Computed properties of ZrMo3B4 (Pmm2)

This crystal was derived from ZrTa3B4 (Pmm2; itself a constructed crystal) by replacing Ta by Mo.

We optimised the atoms and lattice with plane-wave r2SCAN in our DFT code, keeping the symmetry. For comparison we relaxed it with PBEsol (our DFT code).

Computing times, on virtual CPUs of a shared AMD EPYC server
Method | k-points | One run
r2SCAN (our DFT code) | 12×11×4 | 79 s on 1 CPU
PBEsol (our DFT code) | 12×11×4 | 42 s on 1 CPU
LAK (VASP) | 12×11×4 | not given
HSE06 (our DFT code) | 10×9×3 | 84 s on 2 CPUs
One run is the wall time to compute the 8-atom cell from scratch, at fixed geometry with those k-points, plus any analysis of its bands, orbitals and charges, which differs between methods.

The resistivity is only the part that phonons cause in a perfect, ordered crystal, by the Boltzmann equation with harmonic phonons and no thermal expansion. In tests, half of 74 compounds measured 1.1 to 2 times r2SCAN's value, or 1.2 to 2.1 times PBEsol's, in part from their defects. A quarter measured more, carbides often several times as much, and a few about a third less than was computed. The mean over directions is the inverse of the mean conductivity, and is near a polycrystal's value.

The crystal is orthorhombic (Pmm2). Its primitive cell in JSON:
{"lattice_angstrom": [[3.1196, 0.0, 0.0], [0.0, 3.2194, 0.0], [0.0, 0.0, 8.7676]], "species": ["B", "B", "B", "B", "Zr", "Mo", "Mo", "Mo"], "fractional": [[0.0, 0.0, 0.3012], [0.0, 0.5, 0.7852], [0.5, 0.0, 0.4177], [0.5, 0.5, 0.8882], [0.0, 0.0, 0.0009], [0.0, 0.5, 0.5008], [0.5, 0.0, 0.7001], [0.5, 0.5, 0.2251]]}

At 0 K, r2SCAN finds no imaginary vibration in a supercell of 256 atoms.

Property | Method and value
Formation energy (eV/atom) | r2SCAN gives −0.601, PBEsol gives −0.631
Volume per atom (Å³) | r2SCAN gives 11.01, PBEsol gives 10.82
Resistivity from phonons at 300 K (mean over directions), in μΩ cm | r2SCAN gives 25.2, PBEsol gives 23.3
Bulk modulus (GPa) | PBEsol gives 277

It has no band gap in r2SCAN, and the states at the Fermi level are mainly Mo d. It has none in HSE06 either.